Relaxed structures: P63/mmc K3Sb(0001) on P63/mmc MoSe2(0001)

4 cells of K3Sb(0001) on 13 of MoSe2(0001), with [1-210] along [7-5-20]; the film is strained by −1.0% and −1.0% in the plane and +0.5% along its normal. The learned potential PET-MAD placed the film on the substrate, for up to three pairs of terminations. DFT then relaxed up to 6 Å on each side of the interface, with the rest of the substrate held and the rest of the film rigid, and the same atoms of each slab alone.

The interface (60 K, 52 Mo, 20 Sb and 104 Se atoms), relaxed in r2SCAN+rVV10:
236
Lattice="-3.31 11.466 0 -8.2749 -8.5995 0 0 0 64" pbc="T T F"
Se -8.27 -4.778 6.551
Se -4.96 -4.778 6.551
Se -9.925 -1.911 6.551
Se -6.615 -1.911 6.551
Se -3.305 -1.911 6.551
Se -8.27 0.955 6.551
Se -4.96 0.955 6.551
Se -1.65 0.955 6.551
Se -9.925 3.822 6.551
Se -6.615 3.822 6.551
Se -3.305 3.822 6.551
Se -4.96 6.688 6.551
Se -3.305 9.555 6.551
Mo -8.272 -6.689 8.206
Mo -6.617 -3.823 8.206
Mo -8.272 -0.956 8.206
Mo -4.962 -0.956 8.206
Mo -1.652 -0.956 8.206
Mo -9.927 1.91 8.206
Mo -6.617 1.91 8.206
Mo -3.307 1.91 8.206
Mo -8.272 4.777 8.206
Mo -4.962 4.777 8.206
Mo -1.652 4.777 8.206
Mo -6.617 7.643 8.206
Mo -3.307 7.643 8.206
Se -8.273 -4.779 9.854
Se -4.963 -4.779 9.854
Se -9.928 -1.913 9.854
Se -6.618 -1.912 9.854
Se -3.308 -1.913 9.854
Se -8.273 0.954 9.854
Se -4.963 0.954 9.854
Se -1.653 0.954 9.854
Se -9.928 3.82 9.854
Se -6.617 3.821 9.854
Se -3.308 3.821 9.854
Se -4.963 6.687 9.854
Se -3.308 9.553 9.854
Se -8.275 -6.689 13.139
Se -6.62 -3.822 13.139
Se -8.275 -0.955 13.139
Se -4.965 -0.956 13.139
Se -1.655 -0.955 13.139
Se -9.93 1.911 13.139
Se -6.62 1.911 13.139
Se -3.31 1.911 13.139
Se -8.275 4.777 13.139
Se -4.965 4.777 13.139
Se -1.655 4.777 13.139
Se -6.62 7.644 13.139
Se -3.31 7.644 13.139
Mo -8.275 -4.778 14.799
Mo -4.965 -4.777 14.799
Mo -9.93 -1.911 14.799
Mo -6.62 -1.911 14.799
Mo -3.31 -1.911 14.799
Mo -8.275 0.956 14.799
Mo -4.965 0.956 14.799
Mo -1.655 0.956 14.799
Mo -9.93 3.822 14.799
Mo -6.62 3.822 14.799
Mo -3.31 3.822 14.799
Mo -4.965 6.689 14.799
Mo -3.31 9.555 14.799
Se -8.275 -6.689 16.458
Se -6.62 -3.822 16.458
Se -8.275 -0.955 16.458
Se -4.965 -0.956 16.458
Se -1.655 -0.955 16.458
Se -9.93 1.911 16.458
Se -6.62 1.911 16.458
Se -3.31 1.911 16.458
Se -8.275 4.777 16.458
Se -4.965 4.777 16.458
Se -1.655 4.777 16.458
Se -6.62 7.644 16.458
Se -3.31 7.644 16.458
Se -8.275 -4.778 19.702
Se -4.965 -4.777 19.702
Se -9.93 -1.911 19.702
Se -6.62 -1.911 19.702
Se -3.31 -1.911 19.702
Se -8.275 0.956 19.702
Se -4.965 0.956 19.702
Se -1.655 0.956 19.702
Se -9.93 3.822 19.702
Se -6.62 3.822 19.702
Se -3.31 3.822 19.702
Se -4.965 6.689 19.702
Se -3.31 9.555 19.702
Mo -8.275 -6.689 21.361
Mo -6.62 -3.822 21.361
Mo -8.275 -0.955 21.361
Mo -4.965 -0.956 21.361
Mo -1.655 -0.955 21.361
Mo -9.93 1.911 21.361
Mo -6.62 1.911 21.361
Mo -3.31 1.911 21.361
Mo -8.275 4.777 21.361
Mo -4.965 4.777 21.361
Mo -1.655 4.777 21.361
Mo -6.62 7.644 21.361
Mo -3.31 7.644 21.361
Se -8.275 -4.778 23.021
Se -4.965 -4.777 23.021
Se -9.93 -1.911 23.021
Se -6.62 -1.911 23.021
Se -3.31 -1.911 23.021
Se -8.275 0.956 23.021
Se -4.965 0.956 23.021
Se -1.655 0.956 23.021
Se -9.93 3.822 23.021
Se -6.62 3.822 23.021
Se -3.31 3.822 23.021
Se -4.965 6.689 23.021
Se -3.31 9.555 23.021
Se -3.301 1.909 26.247
Se -8.26 -6.697 26.26
Se -6.6 -3.817 26.257
Se -8.264 -0.958 26.262
Se -4.958 -0.954 26.27
Se -1.651 -0.954 26.275
Se -9.917 1.91 26.262
Se -6.603 1.915 26.271
Se -8.264 4.779 26.265
Se -4.953 4.789 26.267
Se -1.642 4.771 26.262
Se -6.607 7.644 26.269
Se -3.308 7.649 26.27
Mo -8.243 -4.787 27.911
Mo -4.954 -4.774 27.92
Mo -9.924 -1.909 27.916
Mo -6.613 -1.915 27.927
Mo -3.314 -1.918 27.929
Mo -8.265 0.952 27.92
Mo -4.934 0.961 27.925
Mo -1.658 0.975 27.921
Mo -9.917 3.817 27.925
Mo -6.603 3.836 27.922
Mo -3.307 3.803 27.915
Mo -4.958 6.694 27.938
Mo -3.292 9.56 27.926
Se -1.63 4.749 29.541
Se -8.261 -6.691 29.588
Se -6.614 -3.82 29.584
Se -8.275 -0.97 29.577
Se -4.963 -0.951 29.596
Se -1.667 -0.939 29.564
Se -9.901 1.916 29.584
Se -6.595 1.926 29.567
Se -3.298 1.915 29.6
Se -8.263 4.77 29.578
Se -4.945 4.778 29.595
Se -6.611 7.646 29.598
Se -3.3 7.649 29.59
K -3.417 9.985 32.306
K -5.08 -4.954 32.385
K -7.278 0.442 32.386
K -2.422 5.835 32.391
K -4.081 -1.582 33.108
K -5.823 3.971 33.096
K -8.497 -6.064 33.184
Sb -7.521 -2.67 34.146
Sb -3.444 1.657 34.123
Sb -9.164 3.059 34.156
Sb -5.037 7.386 34.184
K -9.975 -0.28 35.246
K -1.121 -0.583 35.779
K -6.434 0.744 35.838
K -2.656 4.71 35.819
K -5.027 -5.07 35.852
K -7.526 -2.678 37.685
K -3.389 1.622 37.685
K -9.181 3.055 37.685
K -5.044 7.355 37.685
K -8.354 -6.022 39.479
Sb -5.044 -5.066 39.479
K -4.216 -1.722 39.479
Sb -0.907 -0.767 39.479
K -10.009 -0.289 39.479
Sb -6.699 0.667 39.479
K -5.871 4.011 39.479
Sb -2.561 4.966 39.479
K -7.526 -2.678 41.274
K -3.389 1.622 41.274
K -9.181 3.055 41.274
K -5.044 7.355 41.274
K -5.044 -5.066 43.059
K -0.907 -0.767 43.059
K -6.699 0.667 43.059
K -2.561 4.966 43.059
K -8.354 -6.022 44.853
Sb -7.526 -2.678 44.853
K -4.216 -1.722 44.853
K -10.009 -0.289 44.853
Sb -3.389 1.622 44.853
Sb -9.181 3.055 44.853
K -5.871 4.011 44.853
Sb -5.044 7.355 44.853
K -5.044 -5.066 46.648
K -0.907 -0.767 46.648
K -6.699 0.667 46.648
K -2.561 4.966 46.648
K -7.526 -2.678 48.432
K -3.389 1.622 48.432
K -9.181 3.055 48.432
K -5.044 7.355 48.432
K -8.354 -6.022 50.227
Sb -5.044 -5.066 50.227
K -4.216 -1.722 50.227
Sb -0.907 -0.767 50.227
K -10.009 -0.289 50.227
Sb -6.699 0.667 50.227
K -5.871 4.011 50.227
Sb -2.561 4.966 50.227
K -7.526 -2.678 52.022
K -3.389 1.622 52.022
K -9.181 3.055 52.022
K -5.044 7.355 52.022
K -5.045 -5.077 53.806
K -0.907 -0.777 53.806
K -6.7 0.657 53.806
K -2.562 4.956 53.806
K -8.35 -6.02 55.595
Sb -7.527 -2.668 55.643
K -4.212 -1.72 55.595
K -10.005 -0.287 55.595
Sb -3.389 1.631 55.643
Sb -9.182 3.065 55.643
K -5.867 4.013 55.595
Sb -5.045 7.364 55.643
K -5.043 -5.065 57.392
K -0.905 -0.765 57.392
K -6.697 0.668 57.392
K -2.56 4.968 57.392

The strained slab of P63/mmc K3Sb(0001) alone (60 K and 20 Sb atoms), relaxed in r2SCAN+rVV10:
80
Lattice="-3.31 11.466 0 -8.2749 -8.5995 0 0 0 38.4" pbc="T T F"
K -5.024 -5.092 6.682
K -6.999 0.576 6.656
K -2.503 5.247 6.659
K -4.006 10.481 6.655
K -8.376 -6.044 8.29
K -4.207 -1.705 8.303
K -5.844 3.975 8.341
Sb -7.535 -2.679 8.424
Sb -3.382 1.609 8.447
Sb -9.181 3.026 8.425
Sb -5.028 7.347 8.422
K -10.005 -0.302 9.067
K -1 -0.676 10.239
K -6.552 0.686 10.242
K -2.576 4.809 10.24
K -5.042 -5.074 10.258
K -7.52 -2.687 12.038
K -3.383 1.613 12.038
K -9.175 3.046 12.038
K -5.038 7.346 12.038
K -8.348 -6.031 13.832
Sb -5.038 -5.076 13.832
K -4.21 -1.732 13.832
Sb -0.9 -0.776 13.832
K -10.003 -0.298 13.832
Sb -6.693 0.657 13.832
K -5.865 4.001 13.832
Sb -2.555 4.957 13.832
K -7.52 -2.687 15.627
K -3.383 1.613 15.627
K -9.175 3.046 15.627
K -5.038 7.346 15.627
K -5.038 -5.076 17.412
K -0.9 -0.776 17.412
K -6.693 0.657 17.412
K -2.555 4.957 17.412
K -8.348 -6.031 19.206
Sb -7.52 -2.687 19.206
K -4.21 -1.732 19.206
K -10.003 -0.298 19.206
Sb -3.383 1.613 19.206
Sb -9.175 3.046 19.206
K -5.865 4.001 19.206
Sb -5.038 7.346 19.206
K -5.038 -5.076 21.001
K -0.9 -0.776 21.001
K -6.693 0.657 21.001
K -2.555 4.957 21.001
K -7.52 -2.687 22.786
K -3.383 1.613 22.786
K -9.175 3.046 22.786
K -5.038 7.346 22.786
K -8.348 -6.031 24.58
Sb -5.038 -5.076 24.58
K -4.21 -1.732 24.58
Sb -0.9 -0.776 24.58
K -10.003 -0.298 24.58
Sb -6.693 0.657 24.58
K -5.865 4.001 24.58
Sb -2.555 4.957 24.58
K -7.52 -2.687 26.375
K -3.383 1.613 26.375
K -9.175 3.046 26.375
K -5.038 7.346 26.375
K -5.038 -5.086 28.159
K -0.901 -0.786 28.159
K -6.693 0.647 28.159
K -2.556 4.947 28.159
K -8.344 -6.03 29.948
K -4.206 -1.73 29.948
K -9.999 -0.297 29.948
K -5.861 4.003 29.948
Sb -7.521 -2.678 29.996
Sb -3.383 1.622 29.996
Sb -9.176 3.055 29.996
Sb -5.038 7.355 29.996
K -5.036 -5.074 31.745
K -0.899 -0.774 31.745
K -6.691 0.659 31.745
K -2.554 4.958 31.745
